Relaxed structures from a DFT study of Ge on Mo's site in free-standing monolayer 2H-MoS2

They can include metastable forms and reference structures, such as a clean host or a free molecule. Learned potentials proposed many of the starting structures, and made any amorphous part.

A slab (GeMo35S72, charge +1, net moment 1 μB), relaxed in r2SCAN+rVV10:
108
Lattice="19.0338 0 0 -9.5169 16.4837 0 0 0 19" pbc="T T F"
S 0.006 2.043 7.738
S 15.865 1.766 7.848
S -1.61 4.698 7.787
S 1.623 4.667 7.804
S 3.2 1.798 7.89
S 6.356 1.821 7.89
S 9.518 1.826 7.88
S 12.686 1.818 7.87
S 4.78 4.584 7.871
S 7.939 4.577 7.884
S 11.101 4.577 7.879
S 14.265 4.582 7.851
S 6.357 7.333 7.895
S 9.519 7.329 7.902
S 12.681 7.335 7.89
S -3.19 7.359 7.87
S 0.002 7.379 7.851
S 3.189 7.357 7.871
S -4.777 10.091 7.911
S -1.598 10.096 7.888
S 1.589 10.092 7.889
S 4.768 10.079 7.911
S 7.937 10.073 7.942
S 11.095 10.078 7.942
S -3.195 12.826 7.925
S -0.007 12.825 7.898
S 3.176 12.811 7.917
S -4.766 15.548 7.938
S 4.73 15.518 7.913
S -1.592 15.562 7.9
S 1.58 15.558 7.894
S -6.391 12.844 7.978
S 6.372 12.81 7.968
S 9.516 12.815 8.014
S 7.945 15.59 8.127
S -8.035 15.688 8.162
Mo 1.619 2.844 9.339
Mo -1.557 2.853 9.269
Mo 9.516 0.002 9.447
Mo 7.94 2.745 9.442
Mo 11.107 2.741 9.433
Mo 14.287 2.748 9.401
Mo 4.773 2.758 9.436
Mo -3.181 5.507 9.405
Mo 0.003 5.529 9.377
Mo 3.185 5.519 9.413
Mo 6.351 5.494 9.439
Mo 9.522 5.488 9.444
Mo 12.695 5.489 9.43
Mo 14.27 8.243 9.449
Mo -1.589 8.255 9.427
Mo 1.588 8.253 9.429
Mo 6.354 -0.001 9.467
Mo 4.76 8.24 9.452
Mo 7.933 8.226 9.471
Mo 11.106 8.226 9.469
Mo -3.176 10.987 9.465
Mo -0.004 10.992 9.45
Mo 3.168 10.98 9.465
Mo 6.332 10.964 9.499
Mo 9.515 10.956 9.528
Mo 12.692 10.98 9.498
Mo -4.762 13.731 9.509
Mo -1.587 13.735 9.463
Mo 1.577 13.731 9.46
Mo 4.745 13.713 9.498
Mo 6.244 16.427 9.499
Mo -6.267 16.48 9.54
Mo 3.162 16.48 9.451
Mo 7.919 13.645 9.599
Mo 11.089 13.673 9.606
Ge 9.501 16.06 9.952
S 0.011 1.815 10.786
S 15.925 1.853 10.916
S -1.563 4.579 10.926
S 1.575 4.607 10.946
S 6.353 1.848 11.005
S 9.526 1.835 10.999
S 12.709 1.849 10.984
S 3.155 1.894 10.981
S 4.758 4.591 10.986
S 7.936 4.574 10.998
S 11.114 4.569 10.99
S 14.289 4.567 10.97
S -3.166 7.318 10.982
S -0.002 7.324 10.97
S 3.164 7.325 10.991
S 6.339 7.307 11.012
S 9.521 7.299 11.019
S 12.7 7.302 11.007
S 4.735 10.043 11.033
S -4.745 10.051 11.029
S -1.583 10.063 11.006
S 1.574 10.062 11.007
S -3.154 12.807 11.034
S -0.004 12.815 11.017
S 3.141 12.8 11.032
S -1.57 15.571 11.015
S 1.572 15.572 11.008
S 7.914 10.024 11.056
S 11.119 10.027 11.055
S 9.513 12.733 11.143
S -6.311 12.771 11.096
S 6.289 12.751 11.096
S 4.676 15.547 11.054
S -4.689 15.561 11.072
S 7.718 15.479 11.24
S -7.76 15.507 11.262

A slab (GeMo35S72, charge +1, net moment 1 μB), relaxed in r2SCAN+rVV10:
108
Lattice="19.0338 0 0 -9.5169 16.4837 0 0 0 19" pbc="T T F"
S 0.001 2.095 7.699
S 3.263 1.824 8.05
S 15.773 1.825 8.049
S -1.629 4.659 8.013
S 1.631 4.66 8.013
S -7.735 15.506 8.046
S 7.735 15.504 8.042
S 6.392 1.835 8.114
S 9.518 1.839 8.131
S 12.644 1.835 8.113
S 4.796 4.604 8.102
S 7.946 4.599 8.134
S 11.09 4.599 8.134
S 14.24 4.604 8.102
S 6.362 7.349 8.142
S 12.673 7.349 8.142
S -3.19 7.352 8.112
S 0.001 7.354 8.093
S 3.192 7.352 8.112
S -4.758 10.073 8.149
S -1.586 10.076 8.131
S 1.588 10.076 8.13
S 4.76 10.073 8.148
S -3.149 12.803 8.14
S 0.001 12.808 8.137
S 3.151 12.803 8.14
S -4.657 15.534 8.109
S 4.659 15.534 8.108
S -1.555 15.555 8.127
S 1.557 15.555 8.127
S 9.518 7.349 8.156
S 7.947 10.095 8.169
S 11.089 10.095 8.17
S -6.313 12.803 8.162
S 6.315 12.803 8.161
S 9.518 12.876 8.224
Ge -0.002 0.163 8.775
Mo 1.638 2.79 9.489
Mo 17.397 2.789 9.489
Mo 4.786 2.757 9.643
Mo 14.25 2.757 9.642
Mo -3.176 5.502 9.64
Mo 0.001 5.481 9.596
Mo 3.178 5.502 9.639
Mo 6.394 0 9.679
Mo 9.518 0.002 9.691
Mo 12.641 0 9.679
Mo 7.942 2.761 9.686
Mo 11.094 2.761 9.686
Mo 6.355 5.51 9.684
Mo 9.518 5.51 9.701
Mo 12.68 5.51 9.684
Mo -4.758 8.241 9.696
Mo -1.587 8.235 9.67
Mo 1.589 8.235 9.67
Mo 4.76 8.241 9.696
Mo 7.934 8.258 9.716
Mo 11.102 8.258 9.716
Mo -6.334 10.98 9.716
Mo -3.161 10.979 9.701
Mo 0.001 10.977 9.693
Mo 3.163 10.979 9.701
Mo 6.336 10.979 9.716
Mo 9.518 11.015 9.744
Mo -4.714 13.727 9.703
Mo -1.571 13.729 9.697
Mo 1.573 13.729 9.697
Mo 4.716 13.727 9.702
Mo -6.215 16.476 9.656
Mo 6.218 16.477 9.654
Mo -7.848 13.728 9.756
Mo 7.85 13.728 9.754
S 0.002 1.406 10.672
S 3.149 1.859 11.145
S 15.887 1.859 11.145
S -1.562 4.516 11.136
S 1.564 4.517 11.136
S 6.351 1.845 11.228
S 9.518 1.842 11.246
S 12.685 1.845 11.228
S 4.752 4.579 11.211
S 7.93 4.588 11.249
S 11.106 4.588 11.249
S 14.284 4.579 11.211
S -3.16 7.303 11.229
S 0.001 7.279 11.198
S 3.162 7.303 11.229
S -1.577 10.047 11.248
S 1.579 10.048 11.248
S -7.782 15.553 11.184
S -4.682 15.576 11.25
S 4.685 15.577 11.249
S 7.784 15.553 11.183
S 6.342 7.325 11.258
S 9.518 7.333 11.269
S 12.694 7.326 11.258
S -4.741 10.058 11.264
S 4.743 10.058 11.264
S 7.927 10.082 11.284
S 11.109 10.082 11.284
S -6.28 12.794 11.282
S -3.142 12.808 11.262
S 0.001 12.806 11.256
S 3.144 12.808 11.261
S 6.283 12.794 11.281
S 9.518 12.874 11.301
S -1.565 15.567 11.252
S 1.567 15.567 11.252

A slab (GeMo35S72, charge +1, net moment 3 μB), relaxed in HSE06:
108
Lattice="18.902 0 0 -9.451 16.3696 0 0 0 19" pbc="T T F"
S 9.45 1.821 7.948
S 12.59 1.822 7.95
S -1.585 4.595 7.933
S 1.584 4.595 7.933
S 4.734 4.554 7.95
S 14.168 4.554 7.95
S -3.155 7.286 7.949
S 3.154 7.285 7.949
S 6.302 7.274 7.949
S 12.599 7.274 7.948
S -4.719 9.995 7.949
S -1.573 10.005 7.948
S 1.573 10.005 7.948
S 4.718 9.994 7.949
S -6.264 12.699 7.934
S -0.001 12.729 7.948
S 6.263 12.699 7.934
S -4.679 15.444 7.934
S 4.678 15.444 7.933
S -1.565 15.458 7.949
S 1.563 15.458 7.949
S 3.156 1.822 7.965
S 6.311 1.822 7.95
S 15.745 1.822 7.965
S 0 1.878 7.984
S 7.878 4.548 7.951
S 11.023 4.548 7.951
S 0 7.291 7.952
S 9.451 7.272 7.951
S 7.874 9.992 7.95
S 11.028 9.993 7.95
S -3.137 12.724 7.952
S 3.136 12.723 7.952
S 9.451 12.724 7.965
S -7.824 15.429 7.984
S 7.823 15.429 7.983
Ge 0 0 9.502
Mo 9.45 0.002 9.5
Mo 4.741 2.737 9.5
Mo 7.881 2.729 9.5
Mo 11.02 2.729 9.499
Mo 14.16 2.737 9.499
Mo -1.609 2.825 9.5
Mo 1.608 2.825 9.5
Mo -3.156 5.473 9.499
Mo 0 5.474 9.5
Mo 3.156 5.472 9.5
Mo 6.304 5.46 9.5
Mo 9.451 5.456 9.5
Mo 12.598 5.461 9.5
Mo -1.578 8.193 9.499
Mo 1.577 8.192 9.5
Mo 4.728 8.183 9.5
Mo 7.874 8.179 9.5
Mo 11.028 8.179 9.5
Mo 14.174 8.183 9.5
Mo -6.29 10.9 9.5
Mo -3.145 10.907 9.5
Mo 0 10.913 9.5
Mo 3.144 10.907 9.5
Mo 6.289 10.9 9.5
Mo 9.451 10.894 9.5
Mo -7.809 13.564 9.501
Mo -4.71 13.632 9.5
Mo -1.567 13.639 9.5
Mo 1.567 13.639 9.5
Mo 4.709 13.632 9.5
Mo 7.808 13.564 9.5
Mo -6.201 16.35 9.501
Mo 6.199 16.349 9.499
Mo -3.134 16.366 9.5
Mo 3.133 16.366 9.499
S 3.156 1.822 11.035
S 6.311 1.822 11.05
S 12.59 1.822 11.049
S 15.745 1.822 11.035
S 0 1.88 11.018
S 7.878 4.548 11.048
S 11.023 4.548 11.048
S 4.734 4.554 11.05
S 14.168 4.554 11.049
S -3.155 7.286 11.05
S 0 7.291 11.047
S 9.451 7.272 11.048
S 7.873 9.992 11.05
S 11.028 9.992 11.05
S -3.137 12.723 11.048
S 3.136 12.723 11.048
S 9.45 12.724 11.035
S -7.824 15.43 11.017
S 7.823 15.43 11.017
S 9.451 1.821 11.051
S -1.585 4.596 11.066
S 1.584 4.595 11.066
S 3.154 7.285 11.05
S 6.302 7.274 11.051
S 12.599 7.274 11.051
S -4.719 9.994 11.05
S -1.573 10.005 11.051
S 1.572 10.005 11.051
S 4.718 9.994 11.05
S -6.263 12.699 11.067
S 0 12.729 11.051
S 6.263 12.699 11.066
S -4.679 15.444 11.067
S 4.678 15.444 11.066
S -1.564 15.458 11.05
S 1.563 15.458 11.05

A slab (GeMo35S72, charge +1, net moment 1 μB), relaxed in HSE06:
108
Lattice="18.902 0 0 -9.451 16.3696 0 0 0 19" pbc="T T F"
S 15.757 1.752 7.848
S 0.007 2.026 7.755
S 1.612 4.634 7.807
S 14.168 4.552 7.849
S -1.596 4.671 7.787
S 3.18 1.786 7.895
S 6.312 1.809 7.891
S 9.453 1.813 7.879
S 12.6 1.806 7.869
S 7.885 4.545 7.882
S 11.025 4.545 7.877
S 4.748 4.553 7.87
S -3.167 7.311 7.868
S 0.003 7.33 7.85
S 3.167 7.307 7.87
S 6.313 7.282 7.893
S 9.454 7.278 7.9
S 12.594 7.284 7.888
S -4.743 10.022 7.909
S -1.587 10.029 7.887
S 1.577 10.024 7.887
S 4.734 10.009 7.908
S 7.882 10.002 7.939
S 11.02 10.007 7.939
S -3.175 12.74 7.924
S -0.008 12.738 7.897
S 3.153 12.723 7.915
S -4.737 15.443 7.938
S 4.693 15.408 7.906
S -1.582 15.455 7.9
S 1.569 15.451 7.894
S 6.325 12.717 7.963
S 9.452 12.721 8.011
S -6.347 12.755 7.975
S 7.887 15.471 8.125
S -7.997 15.581 8.17
Mo -1.543 2.842 9.263
Mo 1.614 2.83 9.34
Mo 9.45 0.002 9.438
Mo 4.743 2.741 9.429
Mo 7.887 2.726 9.433
Mo 11.033 2.722 9.423
Mo 14.188 2.732 9.39
Mo 9.457 5.45 9.434
Mo -3.158 5.472 9.395
Mo 0.003 5.496 9.371
Mo 3.164 5.484 9.405
Mo 6.309 5.457 9.43
Mo 12.609 5.451 9.419
Mo -1.578 8.2 9.418
Mo 1.577 8.198 9.42
Mo 4.728 8.184 9.441
Mo 14.172 8.188 9.438
Mo -0.005 10.918 9.441
Mo 3.142 16.364 9.442
Mo 6.309 -0.001 9.459
Mo 7.878 8.168 9.46
Mo 11.03 8.168 9.458
Mo -6.297 10.904 9.489
Mo -3.155 10.912 9.456
Mo 3.146 10.904 9.455
Mo 6.286 10.887 9.488
Mo 9.45 10.877 9.516
Mo -4.732 13.639 9.5
Mo -1.576 13.642 9.455
Mo 1.566 13.636 9.45
Mo 4.711 13.619 9.487
Mo 6.197 16.306 9.483
Mo -6.223 16.367 9.536
Mo 7.864 13.541 9.585
Mo 11.012 13.574 9.595
Ge 9.437 15.992 9.949
S 0.011 1.834 10.798
S 15.818 1.837 10.895
S -1.554 4.554 10.913
S 1.568 4.585 10.935
S 6.312 1.836 10.989
S 9.462 1.823 10.981
S 12.624 1.838 10.966
S 3.139 1.884 10.969
S 7.883 4.543 10.98
S 11.039 4.538 10.972
S 14.192 4.536 10.953
S 4.727 4.562 10.97
S 9.456 7.248 11.001
S -3.144 7.27 10.965
S -0.001 7.279 10.954
S 3.144 7.277 10.974
S 6.296 7.257 10.993
S 12.614 7.251 10.988
S -4.711 9.982 11.012
S -1.572 9.996 10.989
S 1.563 9.994 10.989
S 4.702 9.973 11.014
S 7.859 9.953 11.037
S 11.044 9.955 11.036
S -3.133 12.72 11.016
S -0.004 12.728 11
S 3.119 12.712 11.014
S 4.644 15.438 11.038
S -1.559 15.464 10.999
S 1.562 15.465 10.99
S 9.448 12.639 11.121
S -6.267 12.681 11.08
S 6.243 12.66 11.077
S -4.657 15.454 11.059
S -7.709 15.395 11.245
S 7.666 15.363 11.212

A slab (GeMo35S72, charge +1, net moment 1 μB), relaxed in HSE06:
108
Lattice="18.902 0 0 -9.451 16.3696 0 0 0 19" pbc="T T F"
S 9.451 1.821 7.948
S 12.591 1.823 7.95
S -1.584 4.597 7.933
S 1.585 4.597 7.934
S 14.169 4.556 7.949
S -3.154 7.287 7.949
S 3.155 7.286 7.949
S 6.303 7.274 7.949
S 12.599 7.274 7.949
S -4.717 9.995 7.949
S -1.572 10.006 7.948
S 1.573 10.005 7.948
S 4.718 9.994 7.949
S -6.261 12.698 7.933
S 0 12.729 7.948
S 6.262 12.697 7.932
S -4.679 15.443 7.933
S 4.678 15.443 7.932
S -1.564 15.458 7.949
S 1.563 15.458 7.948
S 3.158 1.821 7.966
S 6.311 1.822 7.951
S 15.745 1.821 7.965
S 0.001 1.88 7.985
S 7.879 4.548 7.951
S 11.023 4.549 7.951
S 4.734 4.555 7.95
S 0 7.293 7.951
S 9.451 7.272 7.951
S 7.873 9.992 7.951
S 11.029 9.992 7.951
S -3.137 12.724 7.952
S 3.136 12.724 7.952
S 9.451 12.724 7.967
S -7.826 15.428 7.986
S 7.827 15.428 7.984
Mo 9.451 0.003 9.499
Mo 4.741 2.738 9.5
Mo 7.881 2.729 9.5
Mo 11.021 2.729 9.499
Mo 14.161 2.739 9.499
Mo -1.607 2.826 9.5
Mo 1.607 2.825 9.5
Mo -3.156 5.475 9.499
Mo 0 5.477 9.499
Mo 3.157 5.474 9.5
Mo 6.304 5.46 9.5
Mo 9.451 5.456 9.5
Mo 12.598 5.46 9.499
Mo -1.577 8.194 9.499
Mo 1.578 8.193 9.5
Mo 4.728 8.183 9.5
Mo 7.874 8.179 9.5
Mo 11.028 8.179 9.5
Mo 14.175 8.184 9.5
Mo -6.287 10.899 9.5
Mo -3.144 10.907 9.5
Mo 0 10.914 9.5
Mo 3.144 10.907 9.5
Mo 6.288 10.898 9.5
Mo 9.451 10.895 9.5
Mo -7.806 13.561 9.501
Mo -4.711 13.632 9.5
Mo -1.567 13.64 9.5
Mo 1.567 13.64 9.499
Mo 4.71 13.632 9.499
Mo 7.805 13.562 9.5
Ge -9.451 16.368 9.501
Mo -6.198 16.351 9.501
Mo -3.133 16.365 9.5
Mo 3.133 16.365 9.499
Mo 6.198 16.35 9.498
S 3.158 1.821 11.035
S 6.311 1.822 11.05
S 12.591 1.822 11.048
S 15.744 1.821 11.033
S 0 1.881 11.016
S 7.879 4.548 11.049
S 11.024 4.548 11.048
S 14.169 4.555 11.049
S -3.154 7.287 11.05
S 0 7.293 11.048
S 9.451 7.272 11.049
S 7.873 9.992 11.05
S 11.029 9.992 11.05
S -3.136 12.724 11.047
S 3.136 12.724 11.047
S 9.451 12.724 11.034
S -7.827 15.428 11.016
S 7.826 15.428 11.015
S 1.564 15.459 11.05
S 9.451 1.821 11.051
S -1.585 4.598 11.066
S 1.585 4.598 11.066
S 4.734 4.555 11.05
S 3.154 7.286 11.05
S 6.303 7.274 11.051
S 12.6 7.274 11.05
S -4.717 9.994 11.051
S -1.572 10.005 11.051
S 1.573 10.005 11.051
S 4.717 9.994 11.051
S -6.261 12.698 11.068
S 0 12.729 11.051
S 6.261 12.698 11.067
S -4.679 15.443 11.068
S 4.679 15.444 11.066
S -1.563 15.458 11.05

A slab (GeMo35S72, net moment 2 μB), relaxed in HSE06:
108
Lattice="18.902 0 0 -9.451 16.3696 0 0 0 19" pbc="T T F"
S -1.574 4.59 7.933
S 1.595 4.585 7.94
S 3.153 7.289 7.946
S -1.575 10.004 7.948
S 1.568 10.003 7.948
S 4.712 9.992 7.949
S -6.263 12.712 7.934
S -0.005 12.726 7.948
S 3.125 12.717 7.95
S 6.246 12.69 7.933
S 4.662 15.434 7.933
S -4.683 15.458 7.94
S -1.562 15.455 7.947
S 1.558 15.454 7.949
S 3.186 1.838 7.957
S 6.322 1.821 7.954
S 9.456 1.821 7.951
S 12.596 1.818 7.951
S 15.759 1.812 7.97
S 0.018 1.858 7.992
S 11.03 4.549 7.953
S 14.176 4.548 7.952
S 4.738 4.564 7.953
S 7.884 4.552 7.951
S -3.152 7.283 7.951
S 0.002 7.287 7.952
S 6.305 7.279 7.951
S 9.455 7.277 7.953
S 12.602 7.276 7.95
S -4.72 9.999 7.951
S 7.873 9.999 7.951
S 11.027 10.003 7.953
S -3.139 12.728 7.953
S 9.449 12.741 7.971
S 7.787 15.408 7.984
S -7.833 15.455 7.992
Ge 0.027 0.015 9.5
Mo 3.243 0.026 9.5
Mo 9.45 -0.001 9.5
Mo 4.751 2.743 9.5
Mo 7.889 2.733 9.5
Mo 11.028 2.728 9.5
Mo 14.168 2.729 9.5
Mo -1.59 2.821 9.5
Mo 1.644 2.795 9.5
Mo -3.148 5.468 9.5
Mo 0.005 5.471 9.499
Mo 3.157 5.485 9.499
Mo 6.312 5.465 9.499
Mo 9.456 5.459 9.5
Mo 12.604 5.46 9.5
Mo -4.726 8.185 9.5
Mo -1.576 8.192 9.499
Mo 1.578 8.192 9.499
Mo 4.724 8.184 9.499
Mo 7.877 8.186 9.5
Mo 11.031 8.185 9.5
Mo -6.289 10.909 9.5
Mo -3.145 10.909 9.5
Mo -0.004 10.91 9.5
Mo 3.138 10.904 9.5
Mo 6.28 10.895 9.5
Mo 9.448 10.905 9.5
Mo -7.803 13.582 9.5
Mo -4.71 13.639 9.5
Mo -1.567 13.64 9.5
Mo 1.561 13.635 9.5
Mo 4.692 13.622 9.5
Mo 7.785 13.562 9.5
Mo 6.187 16.33 9.499
Mo -3.122 16.36 9.5
Mo 3.125 16.361 9.5
S 3.186 1.839 11.043
S 6.322 1.821 11.046
S 9.456 1.821 11.049
S 12.596 1.818 11.048
S 15.759 1.812 11.029
S 0.018 1.859 11.008
S 11.029 4.549 11.047
S 14.176 4.548 11.047
S 4.738 4.564 11.045
S 7.884 4.552 11.048
S -3.151 7.283 11.048
S 0.002 7.287 11.046
S 6.305 7.278 11.048
S 9.455 7.277 11.047
S 12.603 7.276 11.049
S -4.719 9.999 11.049
S 7.873 9.999 11.049
S 11.027 10.002 11.048
S -3.139 12.728 11.047
S 3.125 12.717 11.05
S 9.449 12.741 11.03
S 7.787 15.408 11.016
S -7.833 15.456 11.008
S -1.574 4.59 11.066
S 1.595 4.585 11.059
S 3.153 7.289 11.052
S -1.575 10.003 11.051
S 1.568 10.002 11.051
S 4.712 9.992 11.051
S -6.263 12.712 11.067
S -0.005 12.726 11.051
S 6.246 12.69 11.067
S 4.663 15.434 11.067
S -4.683 15.458 11.06
S -1.562 15.455 11.053
S 1.558 15.454 11.051

A slab (GeMo35S72, net moment 2 μB), relaxed in HSE06:
108
Lattice="18.902 0 0 -9.451 16.3696 0 0 0 19" pbc="T T F"
S -7.728 15.386 7.807
S 7.728 15.386 7.807
S 7.86 9.964 7.947
S 11.042 9.964 7.947
S -6.257 12.676 7.909
S 6.257 12.676 7.909
S 9.451 12.657 7.889
S -4.654 15.443 7.925
S 4.654 15.443 7.925
S 6.298 1.829 7.989
S 9.451 1.82 7.986
S 12.604 1.829 7.989
S 3.119 1.86 8.025
S 15.783 1.86 8.025
S 7.873 4.541 7.99
S 11.029 4.541 7.99
S -1.564 4.576 8.03
S 1.564 4.576 8.03
S 4.719 4.552 8.001
S 14.183 4.552 8.001
S -3.144 7.279 7.994
S 0 7.283 8.008
S 3.144 7.279 7.994
S 6.293 7.259 7.98
S 9.451 7.254 7.973
S 12.609 7.259 7.98
S -4.707 9.982 7.962
S -1.568 9.998 7.98
S 1.567 9.998 7.98
S 4.707 9.982 7.962
S -3.128 12.716 7.961
S 0 12.727 7.971
S 3.128 12.716 7.961
S -1.56 15.46 7.974
S 1.56 15.46 7.974
S 0 1.825 8.16
Ge 9.451 16.054 9.158
Mo 7.861 13.552 9.418
Mo 11.041 13.552 9.418
Mo 9.451 -0.002 9.53
Mo 4.73 2.736 9.549
Mo 7.878 2.723 9.537
Mo 11.024 2.723 9.537
Mo 14.172 2.736 9.548
Mo 9.451 5.449 9.533
Mo 6.3 5.454 9.54
Mo 12.601 5.454 9.54
Mo -4.726 8.186 9.529
Mo -1.577 8.2 9.546
Mo 1.576 8.2 9.546
Mo 4.726 8.186 9.529
Mo 7.874 8.17 9.515
Mo 11.028 8.17 9.515
Mo -6.286 10.896 9.493
Mo -3.147 10.907 9.518
Mo 0 10.917 9.529
Mo 3.147 10.907 9.517
Mo 6.286 10.896 9.493
Mo 9.451 10.88 9.473
Mo -4.717 13.628 9.487
Mo -1.57 13.637 9.519
Mo 1.569 13.637 9.519
Mo 4.717 13.628 9.487
Mo -6.204 16.342 9.466
Mo 6.203 16.342 9.466
Mo -3.137 16.36 9.519
Mo 3.137 16.36 9.519
Mo -1.585 2.829 9.638
Mo 1.585 2.829 9.638
Mo -3.157 5.482 9.558
Mo 0 5.496 9.585
Mo 3.157 5.482 9.559
S -7.921 15.504 10.863
S 7.921 15.504 10.863
S 7.877 10.001 11.041
S 11.025 10.001 11.041
S -6.316 12.727 11.024
S 6.316 12.727 11.024
S 9.451 12.715 10.985
S 3.162 1.78 11.083
S 6.306 1.807 11.082
S 9.451 1.813 11.085
S 12.596 1.807 11.082
S 15.74 1.78 11.083
S 7.879 4.543 11.085
S 11.023 4.543 11.085
S 4.735 4.551 11.099
S 14.166 4.552 11.099
S -3.162 7.305 11.095
S 0 7.324 11.11
S 3.162 7.305 11.096
S 6.306 7.279 11.078
S 9.451 7.275 11.07
S 12.595 7.279 11.077
S -4.731 10.01 11.066
S -1.579 10.022 11.082
S 1.579 10.022 11.082
S 4.73 10.01 11.066
S -3.158 12.73 11.055
S 0 12.735 11.074
S 3.157 12.73 11.054
S -4.71 15.43 11.057
S 4.71 15.43 11.057
S -1.572 15.452 11.073
S 1.572 15.452 11.073
S 0 2.005 11.193
S -1.599 4.639 11.153
S 1.598 4.639 11.153

A slab (GeMo35S72), relaxed in HSE06:
108
Lattice="18.902 0 0 -9.451 16.3696 0 0 0 19" pbc="T T F"
S -1.592 4.6 7.938
S 1.575 4.627 7.923
S -3.153 7.293 7.946
S -4.711 9.992 7.946
S -1.568 10.007 7.948
S 1.577 10.011 7.948
S 4.72 10.001 7.949
S -6.264 12.691 7.938
S 0.007 12.729 7.948
S 6.284 12.711 7.944
S -4.656 15.42 7.923
S 1.569 15.456 7.949
S 4.698 15.455 7.943
S 3.111 1.797 7.986
S 6.295 1.817 7.953
S 9.447 1.818 7.951
S 12.585 1.817 7.952
S 15.733 1.839 7.957
S 0.005 1.915 7.99
S 4.722 4.543 7.953
S 7.871 4.544 7.954
S 11.02 4.548 7.952
S 14.168 4.558 7.955
S -0.002 7.301 7.951
S 3.154 7.292 7.951
S 6.298 7.271 7.951
S 9.449 7.27 7.952
S 12.599 7.274 7.951
S 7.867 9.99 7.952
S 11.032 9.99 7.955
S -3.129 12.716 7.951
S 3.147 12.73 7.952
S 9.459 12.704 7.956
S -7.789 15.416 7.99
S -1.559 15.454 7.951
S 7.869 15.458 8
Ge 0.021 0.011 9.499
Mo 9.454 -0.001 9.5
Mo 15.692 0.009 9.5
Mo 4.721 2.725 9.5
Mo 7.871 2.723 9.5
Mo 11.017 2.73 9.5
Mo 14.157 2.734 9.5
Mo 17.255 2.816 9.5
Mo 1.568 2.88 9.5
Mo -3.155 5.49 9.5
Mo -0.001 5.489 9.5
Mo 3.149 5.476 9.5
Mo 6.294 5.455 9.5
Mo 9.446 5.454 9.5
Mo 12.594 5.46 9.5
Mo -4.724 8.186 9.5
Mo -1.578 8.198 9.5
Mo 1.577 8.201 9.5
Mo 4.727 8.188 9.5
Mo 7.873 8.175 9.5
Mo 11.026 8.176 9.5
Mo -6.274 10.892 9.5
Mo -3.14 10.903 9.5
Mo 0.005 10.915 9.5
Mo 3.148 10.912 9.5
Mo 6.286 10.901 9.5
Mo 9.447 10.893 9.5
Mo 11.064 13.535 9.5
Mo -4.698 13.623 9.5
Mo -1.56 13.634 9.5
Mo 1.573 13.639 9.5
Mo 4.718 13.637 9.5
Mo 7.857 13.584 9.5
Mo -6.174 16.287 9.5
Mo -3.134 16.358 9.5
Mo 3.133 16.362 9.5
S 3.111 1.797 11.014
S 6.296 1.818 11.047
S 9.447 1.818 11.049
S 12.585 1.817 11.047
S 15.733 1.839 11.043
S 0.005 1.915 11.009
S 4.722 4.543 11.047
S 7.871 4.544 11.046
S 11.02 4.548 11.048
S 14.168 4.558 11.044
S -0.002 7.301 11.049
S 3.154 7.292 11.049
S 6.299 7.272 11.049
S 9.449 7.27 11.048
S 12.599 7.274 11.049
S 7.867 9.99 11.047
S 11.032 9.99 11.044
S -3.129 12.716 11.049
S 3.147 12.73 11.048
S 9.459 12.704 11.044
S -7.79 15.416 11.009
S -1.559 15.454 11.049
S 7.87 15.458 11
S -1.593 4.6 11.062
S 1.575 4.626 11.077
S -3.153 7.293 11.053
S -4.711 9.992 11.054
S -1.568 10.007 11.052
S 1.577 10.011 11.052
S 4.72 10.001 11.051
S -6.265 12.691 11.062
S 0.007 12.729 11.052
S 6.284 12.711 11.056
S -4.656 15.42 11.077
S 1.569 15.456 11.051
S 4.698 15.455 11.057
